Relaxed surfaces of Li3O4Al2 (P-3m1)

Miller indices refer to the conventional cell with roughly a = 2.8 Å, c = 24.2 Å. A slab's termination, or an adsorbate's site, needn't be the most stable one. Unless it was free, the lattice is the bulk crystal's, which may come from another functional.

A (01-13) slab (20 Al, 30 Li and 40 O atoms), relaxed in r2SCAN with the first 59 atoms held:
90
Lattice="2.8023 0 0 -1.4011 25.3037 0 0 0 30.3108" pbc="T T F"
Al 0 2.725 11.378
O 1.401 22.072 11.478
Li 0 13.001 11.669
Li 1.401 15.781 11.678
O 1.401 3.93 11.86
Al 0 23.277 11.961
O 0 17.321 12.061
Li 0 5.45 12.248
O 1.401 24.482 12.443
Al 1.401 18.525 12.544
O 1.401 6.97 12.636
Li 1.401 0.698 12.831
O 0 19.731 13.026
Al 0 8.175 13.119
O 0 2.218 13.219
Li 1.401 21.25 13.414
O 1.401 9.38 13.602
Al 1.401 3.423 13.702
O 0 22.77 13.802
Li 0 10.919 13.984
Li 1.401 13.699 13.993
Li 0 16.48 14.003
O 0 4.629 14.184
Al 1.401 23.975 14.285
O 1.401 18.019 14.385
Li 1.401 6.148 14.572
O 0 25.181 14.767
Al 0 19.223 14.868
O 0 7.668 14.961
Li 0 1.397 15.155
Al 1.401 8.874 15.443
O 1.401 20.429 15.35
O 1.401 2.916 15.544
Li 0 21.948 15.738
O 0 10.078 15.926
Al 0 4.122 16.026
O 1.401 23.468 16.126
Li 1.401 11.617 16.308
Li 0 14.398 16.318
Li 1.401 17.178 16.327
O 1.401 5.327 16.509
Al 0 24.673 16.609
O 0 18.717 16.709
Li 0 6.847 16.897
O 0 0.575 17.092
Al 1.401 19.922 17.192
O 1.401 8.366 17.285
Li 1.401 2.095 17.48
O 0 21.127 17.674
Al 0 9.572 17.767
O 0 3.614 17.868
Li 1.401 22.647 18.063
O 1.401 10.776 18.25
Al 1.401 4.82 18.35
O 0 24.166 18.451
Li 0 12.315 18.632
Li 1.401 15.096 18.642
O 0 6.025 18.833
Al 0 0.068 18.933
Li 1.401 15.053 6.531
O 0 16.164 7.283
Al 1.401 17.207 7.938
O 0 18.415 8.366
Li 1.401 20.045 8.697
O 0 21.473 9.106
Li 0 15.152 9.295
O 1.401 16.652 9.722
Al 1.401 22.538 9.686
O 0 23.784 10.075
Al 0 17.886 10.22
Li 0 0.145 10.428
O 1.401 19.051 10.709
O 1.401 1.671 10.788
Li 0 20.573 11.1
Li 1.401 7.526 19.213
O 1.401 1.123 19.523
O 0 9.043 19.601
Li 0 2.648 19.882
Al 1.401 10.211 20.094
O 1.401 4.313 20.236
Al 0 5.561 20.625
O 0 11.442 20.581
Li 1.401 12.952 21.008
O 1.401 6.624 21.206
Li 0 15.588 21.411
Li 0 8.061 21.607
O 1.401 9.683 21.948
Al 0 10.903 22.373
O 1.401 11.927 23.027
Li 0 13.224 23.517

A (0001) slab (4 Al, 6 Li and 8 O atoms), relaxed in r2SCAN with the first 11 atoms held:
18
Lattice="2.8023 0 0 -1.4011 2.4268 0 0 0 35.6336" pbc="T T F"
Li 1.401 0.809 11.768
O 0 0 13.112
Al 0 1.618 14.127
O 1.401 0.809 15.143
Li 0 0 16.487
O 0 1.618 17.83
Al 1.401 0.809 18.846
O 0 0 19.862
Li 0 1.618 21.205
O 1.401 0.809 22.549
Al 0 0 23.565
Li 0 1.618 7.022
O 1.401 0.809 8.384
Al 0 0 9.403
O 0 1.618 10.415
O 0 1.618 24.576
Li 1.401 0.809 25.949
Li 0 0 28.482
